Relaxed point defects in BiMnAsO5 (P-1)

Each is one defect in a periodic cell, named by the atoms that it adds and removes. Nearby atoms may have rearranged, and its site needn't be the most stable one. Unless it was free, the lattice is the bulk crystal's, which may come from another functional.

One O vacancy (As12Bi12Mn12O59), relaxed in r2SCAN:
95
Lattice="-10.7393 0.009 0.1144 3.9472 -9.4865 5.9137 4.1764 -7.8455 17.9397" pbc="T T T"
O -7.108 -1.773 1.682
O -1.694 -1.814 1.651
As -7.87 -3.155 2.313
As -2.48 -3.178 2.297
O -9.506 -2.842 2.528
O -4.118 -2.828 2.467
O -7.047 -3.513 3.762
O -1.705 -3.543 3.757
Mn -5.084 -2.761 4.329
Mn 0.225 -2.767 4.271
O 0.856 -4.921 4.684
O -4.507 -4.916 4.754
Bi -7.812 -4.274 5.792
O -8.911 -2.486 5.756
O -3.543 -2.498 5.759
Bi -2.485 -4.316 5.924
Bi -1.209 -7.761 6.118
O -0.118 -9.559 6.22
Bi -6.544 -7.746 6.17
O -5.478 -9.556 6.264
O 0.878 -7.137 7.19
O -4.625 -7.124 7.336
Mn 1.473 -9.284 7.605
O 1.563 -4.441 7.604
Mn -3.928 -9.207 7.684
O -3.924 -4.454 7.696
O -1.956 -8.504 8.207
O 3.416 -8.485 8.155
As 0.755 -5.798 8.236
As -4.887 -5.743 8.425
O -0.872 -5.426 8.426
O 0.477 -9.223 9.463
O -4.902 -9.248 9.552
As -6.528 -8.863 9.72
As -1.154 -8.877 9.657
O 1.554 -6.173 9.693
O -3.812 -6.201 9.751
Mn -1.921 -5.379 10.238
O -1.938 -10.238 10.308
O 3.411 -10.22 10.26
Mn -7.331 -5.401 10.518
O -6.646 -7.483 10.724
O -1.295 -7.535 10.707
O -5.689 -5.095 11.724
O -0.341 -5.115 11.672
Bi -4.541 -6.881 11.786
Bi 0.719 -6.926 11.803
Bi -3.416 -10.389 12.136
Bi 1.955 -10.398 12.104
O -2.327 -12.189 12.225
O 3.045 -12.195 12.202
O -1.338 -9.762 13.214
O 4.027 -9.759 13.156
Mn -0.735 -11.928 13.628
Mn 4.632 -11.922 13.57
O -0.716 -7.051 13.617
O -6.087 -7.037 13.657
O -4.165 -11.138 14.23
O 1.212 -11.128 14.186
As 3.886 -8.41 14.194
As -1.483 -8.43 14.267
O 2.249 -8.077 14.398
O -3.111 -8.077 14.463
O 3.657 -11.838 15.434
O -1.736 -11.89 15.471
As 2.026 -11.486 15.633
As -3.358 -11.506 15.68
O -0.672 -8.79 15.715
O -6.051 -8.764 15.766
O -4.131 -12.886 16.323
O 1.251 -12.855 16.279
Mn -4.101 -8.005 16.307
Mn 1.282 -8.01 16.26
O -3.495 -10.168 16.725
O 1.875 -10.154 16.684
O 2.844 -7.731 17.659
Bi -1.434 -9.499 17.824
Bi 3.948 -9.511 17.751
Bi 5.123 -13.004 18.049
Bi -0.208 -12.975 18.1
O 0.881 -14.774 18.207
O 6.236 -14.8 18.17
O 1.841 -12.362 19.183
O -3.534 -12.345 19.216
Mn 2.435 -14.516 19.598
Mn -2.903 -14.519 19.669
O 4.383 -13.748 20.125
O -0.97 -13.729 20.19
O 6.827 -14.423 21.388
O 1.465 -14.445 21.453
As -0.164 -14.092 21.642
As 5.189 -14.106 21.579
O 4.423 -15.48 22.219
O -0.938 -15.467 22.281
O 1.428 -17.186 23.607
